Relaxed structures: PtSe2 on WSeTe

In the stack, the two sheets are strained by up to about 3% to share a cell.

The stack (Pt16Se51Te19W19), relaxed in r2SCAN+rVV10:
105
Lattice="14.8322 0 0 -7.4161 12.8451 0 0 0 23.8181" pbc="T T F"
Se 3.903 0.45 6.993
Se 9.758 1.127 6.992
Se 0.781 1.802 6.993
Se 6.635 2.479 6.993
Se 12.491 3.155 6.993
Se 3.513 3.83 6.992
Se 9.367 4.507 6.993
Se 0.39 5.183 6.992
Se 6.245 5.859 6.993
Se -2.732 6.535 6.993
Se 3.122 7.212 6.993
Se 8.977 7.887 6.992
Se 0 8.563 6.993
Se 5.854 9.24 6.993
Se -3.123 9.915 6.993
Se 2.732 10.591 6.993
Se -6.246 11.267 6.993
Se -0.391 11.943 6.993
Se 5.464 12.62 6.993
W 0 0 8.615
W 5.855 0.676 8.614
W 11.711 1.352 8.613
W 2.731 2.026 8.613
W 8.587 2.705 8.613
W -0.39 3.38 8.613
W 5.464 4.056 8.614
W 11.32 4.732 8.614
W 2.343 5.408 8.612
W 8.196 6.084 8.614
W -0.782 6.762 8.614
W 5.075 7.437 8.614
W -3.904 8.111 8.613
W 1.951 8.788 8.615
W 7.805 9.466 8.612
W -1.17 10.141 8.615
W 4.683 10.817 8.614
W -4.293 11.493 8.613
W 1.56 12.169 8.612
Te 3.904 0.45 10.484
Te 9.76 1.126 10.471
Te 0.779 1.804 10.482
Te 6.636 2.48 10.481
Te 12.491 3.155 10.483
Te 3.51 3.827 10.476
Te 9.37 4.507 10.482
Te 0.391 5.187 10.475
Te 6.244 5.859 10.483
Te -2.734 6.534 10.483
Te 3.126 7.209 10.479
Te 8.973 7.889 10.474
Te 0.001 8.564 10.483
Te 5.854 9.242 10.483
Te -3.122 9.911 10.477
Te 2.729 10.591 10.481
Te -6.241 11.269 10.477
Te -0.392 11.947 10.48
Te 5.463 12.617 10.482
Se 2.168 1.24 14.172
Se 5.87 1.237 14.171
Se 9.578 1.241 14.181
Se 13.288 1.243 14.171
Se 0.309 4.447 14.177
Se 4.02 4.455 14.177
Se 7.725 4.451 14.171
Se 11.434 4.453 14.17
Se -1.545 7.662 14.171
Se 2.161 7.665 14.174
Se 5.871 7.663 14.171
Se 9.585 7.661 14.178
Se -3.4 10.88 14.175
Se 0.313 10.872 14.173
Se 4.022 10.873 14.172
Se 7.721 10.871 14.175
Pt 0.311 0.171 15.489
Pt 4.019 0.171 15.493
Pt 7.726 0.17 15.491
Pt 11.436 0.17 15.491
Pt -1.544 3.381 15.491
Pt 2.165 3.381 15.491
Pt 5.874 3.382 15.49
Pt 9.581 3.383 15.491
Pt -3.397 6.593 15.492
Pt 0.311 6.594 15.491
Pt 4.019 6.593 15.491
Pt 7.726 6.593 15.49
Pt -5.251 9.805 15.491
Pt -1.543 9.804 15.489
Pt 2.165 9.804 15.491
Pt 5.873 9.804 15.492
Se 0.31 2.311 16.809
Se 4.018 2.312 16.811
Se 7.727 2.311 16.81
Se 11.433 2.31 16.81
Se -1.543 5.522 16.811
Se 2.164 5.522 16.81
Se 5.872 5.522 16.809
Se 9.58 5.523 16.81
Se -3.398 8.734 16.81
Se 0.31 8.734 16.809
Se 4.017 8.733 16.811
Se 7.726 8.733 16.81
Se -5.253 11.945 16.81
Se -1.544 11.944 16.811
Se 2.164 11.945 16.81
Se 5.873 11.945 16.81
